Relaxed point defects in CaMgBe4As4 (P-3m1)

Each is one defect in a periodic cell, named by the atoms that it adds and removes. Nearby atoms may have rearranged, and its site needn't be the most stable one. Unless it was free, the lattice is the bulk crystal's, which may come from another functional.

One As vacancy (As27Be28Ca7Mg7, charge -3), loosely relaxed in r2SCAN+rVV10:
69
Lattice="-7.6358 -6.6128 0 -9.5448 3.3064 0 0 0 -13.1654" pbc="T T T"
As -11.485 -4.377 -11.27
As -7.659 -4.381 -11.264
As -13.379 -1.068 -11.277
As -9.568 -1.079 -11.255
As -5.739 -1.085 -11.259
As -1.917 -1.081 -11.261
As -7.65 2.218 -11.249
Be -9.567 -5.477 -10.588
Be -15.279 -2.172 -10.596
Be -11.486 -2.165 -10.561
Be -7.65 -2.165 -10.585
Be -3.821 -2.168 -10.561
Be -5.733 1.132 -10.568
Be -9.556 1.127 -10.541
Be -7.613 -4.428 -8.955
Be -11.429 -4.412 -8.926
Be -13.333 -1.131 -8.939
Be -9.543 -1.114 -8.909
Be -5.701 -1.133 -8.926
Be -1.893 -1.128 -8.922
Be -7.632 2.181 -8.906
As -9.529 -5.521 -8.265
As -15.242 -2.215 -8.289
As -7.618 -2.195 -8.264
As -11.433 -2.218 -8.247
As -3.802 -2.224 -8.234
As -9.533 1.105 -8.215
As -5.695 1.093 -8.241
Mg -13.309 -3.318 -6.497
Mg -11.409 -0.102 -6.489
Mg -3.716 -0.059 -6.534
Mg -7.567 -0.043 -6.495
Mg -7.54 -6.452 -6.37
Mg -5.839 -3.439 -6.419
Mg -9.044 -3.589 -6.323
As -13.318 -1.143 -4.952
As -7.533 2.122 -4.959
As -11.279 -4.481 -4.9
As -9.454 -1.26 -4.898
As -5.607 -1.153 -4.883
As -1.802 -1.193 -4.891
Be -7.414 -4.517 -4.708
Be -11.407 -2.255 -4.286
Be -3.696 -2.289 -4.265
Be -9.395 0.978 -4.29
Be -9.179 -5.58 -4.183
Be -7.43 -2.466 -4.207
Be -5.613 1.039 -4.231
Be -7.74 -4.351 -2.662
Be -13.449 -1.135 -2.671
Be -7.651 2.291 -2.685
Be -11.458 -4.428 -2.589
Be -9.556 -1.094 -2.592
Be -5.753 -1.089 -2.574
Be -1.934 -1.089 -2.586
As -15.351 -2.15 -1.981
As -11.491 -2.191 -1.935
As -3.838 -2.201 -1.917
As -7.665 -2.147 -1.859
As -9.546 1.129 -1.94
As -5.759 1.135 -1.914
As -9.587 -5.506 -1.85
Ca -13.428 -3.258 -0.063
Ca -5.747 -3.317 -0.051
Ca -7.622 -6.578 -0.048
Ca -9.564 -3.289 -0.036
Ca -11.467 0.021 -0.046
Ca -7.651 0.038 -0.016
Ca -3.845 -0.002 -0.013

One As vacancy (As27Be28Ca7Mg7, charge +1), loosely relaxed in r2SCAN+rVV10:
69
Lattice="-7.6358 -6.6128 0 -9.5448 3.3064 0 0 0 -13.1654" pbc="T T T"
Ca -13.367 -3.292 -13.155
Ca -9.552 -3.302 -13.152
Ca -5.707 -3.293 -13.153
Ca -3.804 -0.011 -13.15
Ca -9.542 3.296 -13.154
Ca -11.458 0 -13.142
Ca -7.633 -0.009 -13.15
As -11.449 -4.403 -11.25
As -7.634 -4.402 -11.256
As -7.631 2.211 -11.251
As -13.368 -1.103 -11.246
As -9.537 -1.101 -11.247
As -5.725 -1.101 -11.247
As -1.906 -1.093 -11.248
Be -9.532 -5.49 -10.573
Be -15.278 -2.187 -10.577
Be -11.452 -2.189 -10.583
Be -7.63 -2.199 -10.568
Be -3.812 -2.19 -10.581
Be -9.538 1.118 -10.585
Be -5.72 1.114 -10.578
Be -7.645 -4.42 -8.953
Be -11.458 -4.412 -8.937
Be -13.38 -1.106 -8.936
Be -9.549 -1.119 -8.934
Be -5.73 -1.113 -8.935
Be -1.912 -1.107 -8.939
Be -7.645 2.195 -8.937
As -11.461 -2.191 -8.252
As -3.816 -2.199 -8.25
As -9.546 1.098 -8.254
As -9.536 -5.501 -8.215
As -15.29 -2.197 -8.212
As -7.637 -2.214 -8.208
As -5.73 1.107 -8.246
Mg -13.325 -3.307 -6.606
Mg -9.585 -3.287 -6.597
Mg -5.702 -3.293 -6.588
Mg -11.46 0.018 -6.614
Mg -7.647 0.022 -6.606
Mg -3.837 -0.016 -6.605
Mg -9.54 3.263 -6.606
As -11.408 -4.431 -4.925
As -13.396 -1.068 -4.926
As -9.57 -1.135 -4.924
As -5.742 -1.145 -4.918
As -1.884 -1.061 -4.921
As -7.616 2.24 -4.926
Be -9.571 -5.519 -4.175
Be -15.222 -2.211 -4.173
Be -11.486 -2.211 -4.208
Be -7.657 -2.169 -4.16
Be -3.812 -2.183 -4.202
Be -9.527 1.109 -4.209
Be -5.718 1.07 -4.204
Be -7.635 -4.418 -2.796
Be -11.441 -4.423 -2.597
Be -13.363 -1.098 -2.596
Be -9.556 -1.121 -2.596
Be -5.723 -1.121 -2.591
Be -1.896 -1.114 -2.594
Be -7.628 2.194 -2.598
As -9.498 -5.492 -1.951
As -15.3 -2.181 -1.955
As -11.467 -2.21 -1.913
As -7.634 -2.241 -1.95
As -3.803 -2.19 -1.908
As -9.527 1.087 -1.919
As -5.717 1.099 -1.923

One As vacancy (As27Be28Ca7Mg7, charge -1), relaxed in r2SCAN+rVV10:
69
Lattice="-7.6358 -6.6128 0 -9.5448 3.3064 0 0 0 -13.1654" pbc="T T T"
Ca -3.81 -0.002 -13.156
Ca -13.335 -3.316 -13.142
Ca -9.53 3.292 -13.133
As -7.635 -4.393 -11.276
As -9.567 -1.079 -11.293
As -5.712 -1.084 -11.276
As -11.43 -4.397 -11.232
As -13.372 -1.087 -11.249
As -1.909 -1.094 -11.239
As -7.621 2.199 -11.246
Be -9.527 -5.49 -10.579
Be -15.271 -2.182 -10.592
Be -11.462 -2.174 -10.565
Be -3.81 -2.184 -10.556
Be -7.636 -2.146 -10.649
Be -9.537 1.122 -10.572
Be -5.709 1.124 -10.571
Be -7.642 -4.377 -8.983
Be -9.562 -1.083 -8.965
Be -5.726 -1.088 -8.952
Be -11.449 -4.382 -8.909
Be -13.352 -1.09 -8.92
Be -1.935 -1.101 -8.923
Be -7.66 2.217 -8.927
As -7.642 -2.14 -8.355
As -9.536 -5.487 -8.235
As -15.273 -2.175 -8.242
As -11.429 -2.181 -8.233
As -3.845 -2.191 -8.223
As -9.561 1.129 -8.241
As -5.733 1.135 -8.239
Mg -7.622 -6.526 -6.559
Mg -13.299 -3.269 -6.563
Mg -11.488 0.009 -6.572
Mg -7.671 0.018 -6.591
Mg -3.834 0 -6.564
Mg -9.238 -3.367 -6.487
Mg -6.042 -3.366 -6.481
As -11.301 -4.416 -4.911
As -13.519 -1.055 -4.907
As -9.605 -1.102 -4.939
As -5.749 -1.088 -4.939
As -1.841 -1.031 -4.904
As -7.608 2.283 -4.905
Be -7.662 -2.531 -4.456
Be -11.509 -2.186 -4.252
Be -3.835 -2.153 -4.255
Be -9.504 1.096 -4.214
Be -5.677 1.103 -4.192
Be -9.39 -5.498 -4.07
Be -15.429 -2.187 -4.052
Be -7.614 -4.566 -2.702
Be -11.416 -4.447 -2.592
Be -13.391 -1.135 -2.591
Be -9.539 -1.133 -2.637
Be -5.753 -1.133 -2.63
Be -1.908 -1.122 -2.578
Be -7.611 2.193 -2.577
As -7.637 -2.279 -2.065
As -11.464 -2.219 -1.935
As -3.823 -2.205 -1.94
As -9.531 1.082 -1.91
As -5.707 1.087 -1.915
As -9.516 -5.538 -1.85
As -15.27 -2.226 -1.83
Ca -9.528 -3.303 -0.038
Ca -5.747 -3.3 -0.035
Ca -7.624 -0.051 -0.043
Ca -11.469 0.003 -0.023

One Mg vacancy (As28Be28Ca7Mg6, charge -2), loosely relaxed in r2SCAN+rVV10:
69
Lattice="-7.6358 -6.6128 0 -9.5448 3.3064 0 0 0 -13.1654" pbc="T T T"
Ca -5.726 -3.322 -13.154
Ca -7.641 0.011 -13.156
Ca -3.787 -0.012 -13.153
Ca -9.546 3.299 -13.163
As -11.469 -4.4 -11.286
As -13.344 -1.082 -11.286
As -9.542 -1.118 -11.285
As -5.722 -1.099 -11.254
As -7.631 -4.41 -11.236
As -1.897 -1.095 -11.238
As -7.642 2.211 -11.238
Be -11.451 -2.191 -10.58
Be -7.633 -2.198 -10.574
Be -3.8 -2.185 -10.573
Be -5.73 1.123 -10.576
Be -9.569 -5.477 -10.545
Be -15.233 -2.173 -10.546
Be -9.54 1.08 -10.542
Be -11.424 -4.428 -8.959
Be -13.395 -1.131 -8.962
Be -9.558 -1.067 -8.957
Be -7.638 -4.453 -8.868
Be -5.729 -1.109 -8.924
Be -1.882 -1.089 -8.871
Be -7.672 2.216 -8.87
As -11.455 -2.198 -8.255
As -7.643 -2.186 -8.252
As -5.713 1.107 -8.253
As -9.55 -5.502 -8.245
As -15.263 -2.199 -8.249
As -3.822 -2.21 -8.248
As -9.543 1.104 -8.241
Mg -9.521 -3.357 -6.585
Mg -5.755 -3.356 -6.584
Mg -13.419 -3.303 -6.587
Mg -11.42 0.048 -6.585
Mg -7.657 0.05 -6.583
Mg -3.758 -0.006 -6.581
As -11.467 -4.418 -4.914
As -7.633 -4.412 -4.925
As -13.351 -1.097 -4.917
As -9.536 -1.12 -4.916
As -5.724 -1.113 -4.911
As -1.913 -1.111 -4.92
As -7.623 2.196 -4.921
Be -9.506 -5.525 -4.299
Be -15.293 -2.217 -4.297
Be -9.536 1.146 -4.3
Be -11.446 -2.201 -4.243
Be -7.622 -2.241 -4.21
Be -3.782 -2.175 -4.206
Be -5.753 1.116 -4.208
Be -11.447 -4.431 -2.591
Be -7.638 -4.391 -2.624
Be -13.375 -1.123 -2.593
Be -9.545 -1.11 -2.593
Be -5.727 -1.12 -2.587
Be -1.94 -1.138 -2.621
Be -7.605 2.167 -2.622
As -9.538 -5.523 -1.929
As -15.279 -2.215 -1.93
As -11.455 -2.209 -1.913
As -7.637 -2.193 -1.883
As -3.831 -2.223 -1.881
As -9.542 1.101 -1.93
As -5.705 1.087 -1.881
Ca -13.382 -3.294 -0.009
Ca -9.535 -3.317 -0.008
Ca -11.454 0.011 -0.007

One Be vacancy (As28Be27Ca7Mg7, charge -2), loosely relaxed in r2SCAN+rVV10:
69
Lattice="-7.6358 -6.6128 0 -9.5448 3.3064 0 0 0 -13.1654" pbc="T T T"
Ca -7.638 -6.592 -13.133
Ca -13.36 -3.307 -13.141
Ca -9.513 -3.309 -13.13
Ca -5.751 -3.32 -13.131
Ca -11.447 0.002 -13.137
Ca -7.637 -0.004 -13.14
Ca -3.818 -0.006 -13.14
As -7.631 -4.401 -11.274
As -11.441 -4.405 -11.24
As -13.366 -1.107 -11.246
As -9.53 -1.096 -11.247
As -5.727 -1.105 -11.243
As -1.913 -1.086 -11.247
As -7.634 2.216 -11.245
Be -11.442 -2.182 -10.576
Be -3.809 -2.198 -10.574
Be -9.549 1.122 -10.576
Be -5.721 1.116 -10.578
Be -9.476 -5.459 -10.51
Be -7.632 -2.257 -10.508
Be -15.326 -2.157 -10.509
Be -11.45 -4.426 -8.9
Be -13.354 -1.176 -8.911
Be -9.506 -1.063 -8.913
Be -5.744 -1.112 -8.904
Be -1.977 -1.081 -8.912
Be -7.635 2.211 -8.908
As -3.838 -2.253 -8.252
As -11.392 -2.186 -8.255
As -5.729 1.105 -8.263
As -9.587 1.159 -8.258
As -9.61 -5.537 -8.224
As -15.202 -2.242 -8.223
As -7.636 -2.124 -8.221
Mg -7.636 -6.489 -6.7
Mg -9.443 -3.364 -6.694
Mg -5.828 -3.364 -6.696
Mg -13.341 -3.292 -6.659
Mg -7.655 0.01 -6.658
Mg -3.809 -0.018 -6.661
Mg -11.452 0.002 -6.6
As -11.45 -4.41 -4.931
As -7.632 -4.416 -4.885
As -13.362 -1.101 -4.92
As -9.543 -1.117 -4.922
As -5.717 -1.111 -4.932
As -1.896 -1.108 -4.92
As -7.639 2.197 -4.932
Be -9.545 -5.506 -4.233
Be -15.257 -2.206 -4.232
Be -11.45 -2.202 -4.225
Be -7.621 -2.191 -4.234
Be -3.807 -2.193 -4.226
Be -9.531 1.105 -4.228
Be -5.719 1.108 -4.244
Be -11.458 -4.419 -2.602
Be -7.637 -4.424 -2.564
Be -13.356 -1.119 -2.591
Be -9.547 -1.111 -2.592
Be -5.722 -1.118 -2.603
Be -1.915 -1.123 -2.591
Be -7.639 2.184 -2.602
As -9.552 -5.519 -1.911
As -15.263 -2.216 -1.91
As -11.446 -2.21 -1.897
As -7.632 -2.2 -1.912
As -3.82 -2.214 -1.897
As -9.544 1.102 -1.899
As -5.725 1.097 -1.91

One interstitial Ca atom (As28Be28Ca8Mg7, charge +2), loosely relaxed in r2SCAN+rVV10:
71
Lattice="-7.6358 -6.6128 0 -9.5448 3.3064 0 0 0 -13.1654" pbc="T T T"
As -11.523 -4.368 -11.308
As -7.627 -4.332 -11.251
As -9.544 -1.181 -11.305
As -13.297 -1.066 -11.308
As -5.72 -1.104 -11.272
As -1.977 -1.134 -11.244
As -7.576 2.15 -11.246
Be -9.719 -5.379 -10.663
Be -15.083 -2.1 -10.666
Be -9.549 0.898 -10.668
Be -11.455 -2.196 -10.577
Be -3.87 -2.21 -10.546
Be -7.614 -2.134 -10.549
Be -5.682 1.062 -10.549
Ca -7.635 -6.611 -9.714
Be -11.5 -4.357 -8.995
Be -9.575 -1.16 -8.994
Be -13.309 -1.094 -8.997
Be -5.73 -1.104 -8.983
Be -7.635 -4.174 -8.828
Be -2.123 -1.206 -8.825
Be -7.445 2.065 -8.829
As -11.461 -2.194 -8.257
As -9.611 -5.439 -8.241
As -15.192 -2.166 -8.245
As -3.906 -2.247 -8.207
As -7.641 -2.095 -8.211
As -9.564 1.031 -8.234
As -5.635 1.057 -8.209
Mg -13.317 -3.3 -6.535
Mg -9.572 -3.264 -6.532
Mg -5.736 -3.298 -6.497
Mg -11.473 -0.041 -6.53
Mg -7.624 0.008 -6.492
Mg -3.816 -0.012 -6.494
Mg -9.54 3.306 -6.432
As -11.447 -4.412 -4.91
As -7.645 -4.407 -4.925
As -13.361 -1.11 -4.91
As -9.545 -1.103 -4.91
As -5.725 -1.106 -4.905
As -1.904 -1.119 -4.924
As -7.621 2.208 -4.924
Be -9.544 -5.508 -4.23
Be -15.266 -2.188 -4.23
Be -11.447 -2.197 -4.212
Be -7.634 -2.19 -4.223
Be -3.813 -2.205 -4.222
Be -9.528 1.107 -4.23
Be -5.71 1.111 -4.222
Be -11.459 -4.426 -2.593
Be -7.643 -4.429 -2.595
Be -13.362 -1.117 -2.593
Be -9.546 -1.126 -2.591
Be -5.729 -1.122 -2.592
Be -1.905 -1.124 -2.595
Be -7.636 2.191 -2.594
As -9.548 -5.53 -1.927
As -15.278 -2.206 -1.927
As -11.455 -2.214 -1.926
As -7.636 -2.221 -1.928
As -3.811 -2.208 -1.93
As -9.533 1.093 -1.928
As -5.732 1.095 -1.928
Ca -13.368 -3.281 -0.076
Ca -9.564 -3.316 -0.076
Ca -5.701 -3.296 -0.052
Ca -11.439 -0.014 -0.074
Ca -7.634 -0.026 -0.052
Ca -9.543 3.298 -0.065
Ca -3.831 -0.007 -0.048

One interstitial Mg atom (As28Be28Ca7Mg8, charge +2), loosely relaxed in r2SCAN+rVV10:
71
Lattice="-7.6358 -6.6128 0 -9.5448 3.3064 0 0 0 -13.1654" pbc="T T T"
As -11.509 -4.382 -11.298
As -9.536 -1.161 -11.295
As -13.317 -1.064 -11.295
As -5.723 -1.097 -11.259
As -7.633 -4.389 -11.238
As -1.917 -1.104 -11.238
As -7.629 2.197 -11.238
Be -9.672 -5.413 -10.651
Be -15.138 -2.113 -10.65
Be -9.541 0.956 -10.656
Be -11.453 -2.193 -10.581
Be -7.613 -2.162 -10.538
Be -3.844 -2.19 -10.536
Be -5.711 1.088 -10.537
Mg -7.637 -6.608 -9.735
Be -11.466 -4.382 -8.998
Be -13.341 -1.118 -8.995
Be -9.576 -1.129 -8.995
Be -5.73 -1.105 -8.963
Be -7.642 -4.239 -8.841
Be -2.061 -1.191 -8.848
Be -7.5 2.101 -8.846
As -9.553 -5.49 -8.255
As -15.261 -2.197 -8.255
As -11.457 -2.2 -8.259
As -9.553 1.093 -8.255
As -3.878 -2.247 -8.214
As -7.65 -2.119 -8.216
As -5.653 1.079 -8.214
Mg -13.326 -3.309 -6.54
Mg -9.559 -3.274 -6.539
Mg -5.747 -3.295 -6.507
Mg -11.472 -0.032 -6.537
Mg -7.614 0.012 -6.503
Mg -3.815 -0.027 -6.506
Mg -9.541 3.302 -6.448
As -11.444 -4.419 -4.922
As -7.644 -4.411 -4.921
As -13.367 -1.112 -4.923
As -9.543 -1.102 -4.921
As -5.724 -1.109 -4.902
As -1.903 -1.12 -4.92
As -7.622 2.205 -4.921
Be -9.542 -5.511 -4.228
Be -15.267 -2.19 -4.228
Be -11.447 -2.199 -4.226
Be -7.635 -2.194 -4.222
Be -3.811 -2.207 -4.222
Be -9.528 1.105 -4.227
Be -5.71 1.11 -4.222
Be -11.457 -4.426 -2.596
Be -7.644 -4.427 -2.592
Be -13.365 -1.117 -2.597
Be -9.548 -1.12 -2.596
Be -5.729 -1.12 -2.585
Be -1.906 -1.124 -2.592
Be -7.635 2.194 -2.592
As -9.55 -5.527 -1.926
As -15.278 -2.202 -1.926
As -11.456 -2.212 -1.932
As -7.639 -2.215 -1.924
As -3.812 -2.21 -1.923
As -9.533 1.095 -1.926
As -5.729 1.098 -1.923
Ca -13.371 -3.275 -0.064
Ca -9.566 -3.314 -0.066
Ca -11.438 -0.015 -0.064
Ca -9.538 3.302 -0.065
Ca -5.708 -3.3 -0.043
Ca -7.636 -0.012 -0.042
Ca -3.828 -0.01 -0.04

One interstitial Be atom (As28Be29Ca7Mg7, charge +2), loosely relaxed in r2SCAN+rVV10:
71
Lattice="-7.6358 -6.6128 0 -9.5448 3.3064 0 0 0 -13.1654" pbc="T T T"
Ca -9.559 -3.304 -13.16
Ca -3.811 -0.027 -13.159
Ca -9.537 3.304 -13.158
Ca -7.644 -0.012 -13.144
As -13.368 -1.103 -11.422
As -11.457 -4.405 -11.238
As -7.632 -4.414 -11.235
As -9.566 -1.099 -11.231
As -5.728 -1.121 -11.237
As -1.918 -1.109 -11.234
As -7.627 2.211 -11.233
Be -9.544 -5.503 -10.57
Be -15.251 -2.184 -10.625
Be -11.483 -2.189 -10.622
Be -7.647 -2.201 -10.591
Be -3.818 -2.221 -10.622
Be -9.546 1.119 -10.588
Be -5.718 1.103 -10.591
Be -13.366 -1.104 -9.313
Be -11.475 -4.443 -8.942
Be -7.659 -4.397 -8.937
Be -5.776 -1.176 -8.942
Be -1.9 -1.112 -8.936
Be -9.587 -1.043 -8.936
Be -7.57 2.186 -8.938
As -7.719 -2.189 -8.254
As -5.699 1.029 -8.252
As -9.549 -5.506 -8.23
As -3.826 -2.287 -8.232
As -15.194 -2.157 -8.239
As -11.54 -2.157 -8.235
As -9.504 1.162 -8.249
Be -13.376 -1.114 -7.26
Mg -7.636 -0.003 -6.561
Mg -7.656 -6.59 -6.542
Mg -13.361 -3.623 -6.492
Mg -9.556 -3.342 -6.539
Mg -5.994 -3.146 -6.5
Mg -3.781 -0.003 -6.544
Mg -11.185 0.136 -6.492
As -13.359 -1.112 -5.003
As -11.437 -4.435 -4.886
As -7.645 -4.42 -4.889
As -9.521 -1.131 -4.901
As -5.72 -1.085 -4.901
As -1.899 -1.098 -4.889
As -7.655 2.187 -4.902
Be -9.532 -5.51 -4.18
Be -15.272 -2.207 -4.237
Be -11.435 -2.21 -4.239
Be -7.616 -2.193 -4.182
Be -3.81 -2.193 -4.237
Be -9.535 1.092 -4.185
Be -5.73 1.109 -4.181
Be -11.46 -4.438 -2.556
Be -7.649 -4.421 -2.559
Be -9.558 -1.108 -2.573
Be -5.741 -1.137 -2.571
Be -1.902 -1.119 -2.559
Be -7.623 2.182 -2.572
Be -13.371 -1.121 -2.503
As -9.546 -5.522 -1.886
As -15.266 -2.21 -1.935
As -11.47 -2.209 -1.935
As -7.659 -2.203 -1.9
As -3.819 -2.226 -1.936
As -9.528 1.101 -1.901
As -5.726 1.069 -1.899
Ca -13.365 -3.339 -0.04
Ca -5.761 -3.295 -0.043
Ca -11.429 0.014 -0.042

As in place of one Be atom (As29Be27Ca7Mg7, charge +3), loosely relaxed in r2SCAN+rVV10:
70
Lattice="-7.6358 -6.6128 0 -9.5448 3.3064 0 0 0 -13.1654" pbc="T T T"
Ca -9.584 -3.282 -13.083
Ca -5.7 -3.283 -13.082
Ca -11.453 0 -13.122
Ca -9.544 3.251 -13.076
Ca -13.319 -3.336 -13.03
Ca -3.871 -0.009 -13.038
Ca -7.636 0.06 -13.028
As -7.635 -4.401 -11.258
As -11.437 -4.41 -11.205
As -13.365 -1.092 -11.228
As -9.546 -1.092 -11.227
As -5.746 -1.102 -11.202
As -1.913 -1.093 -11.231
As -7.633 2.233 -11.199
Be -9.525 -5.498 -10.55
Be -11.453 -2.183 -10.564
Be -3.816 -2.188 -10.564
Be -9.547 1.122 -10.563
Be -15.276 -2.168 -10.547
Be -7.652 -2.201 -10.546
Be -5.723 1.121 -10.539
Be -11.452 -4.416 -8.907
Be -7.64 -4.413 -8.922
Be -13.383 -1.096 -8.927
Be -9.546 -1.123 -8.928
Be -5.733 -1.105 -8.903
Be -1.895 -1.095 -8.931
Be -7.636 2.208 -8.902
As -11.476 -2.187 -8.263
As -3.795 -2.178 -8.262
As -9.538 1.087 -8.263
As -9.522 -5.491 -8.21
As -15.289 -2.181 -8.207
As -7.635 -2.218 -8.205
As -5.724 1.11 -8.239
Mg -9.646 -3.231 -6.654
Mg -5.606 -3.243 -6.657
Mg -11.446 0.004 -6.655
Mg -9.549 3.187 -6.655
Mg -13.349 -3.316 -6.645
Mg -7.626 0.016 -6.647
Mg -3.827 0.009 -6.647
As -5.692 -1.083 -4.951
As -7.63 2.17 -4.952
As -11.471 -4.397 -4.947
As -7.625 -4.406 -4.909
As -13.324 -1.099 -4.947
As -9.564 -1.08 -4.947
As -1.913 -1.135 -4.949
Be -9.656 -5.575 -4.388
Be -15.145 -2.263 -4.391
Be -7.623 -2.056 -4.377
Be -11.435 -2.198 -4.224
Be -3.816 -2.203 -4.233
Be -9.536 1.117 -4.232
Be -5.716 1.112 -4.235
Be -11.532 -4.375 -2.659
Be -1.86 -1.23 -2.665
Be -9.65 -1.139 -2.659
Be -5.667 -1.09 -2.669
Be -13.323 -1.042 -2.662
Be -7.676 2.077 -2.667
As -7.636 -4.418 -2.505
As -9.646 -5.607 -1.913
As -15.156 -2.29 -1.917
As -11.505 -2.22 -1.896
As -3.806 -2.163 -1.898
As -7.648 -2.046 -1.921
As -9.521 1.042 -1.898
As -5.744 1.115 -1.896
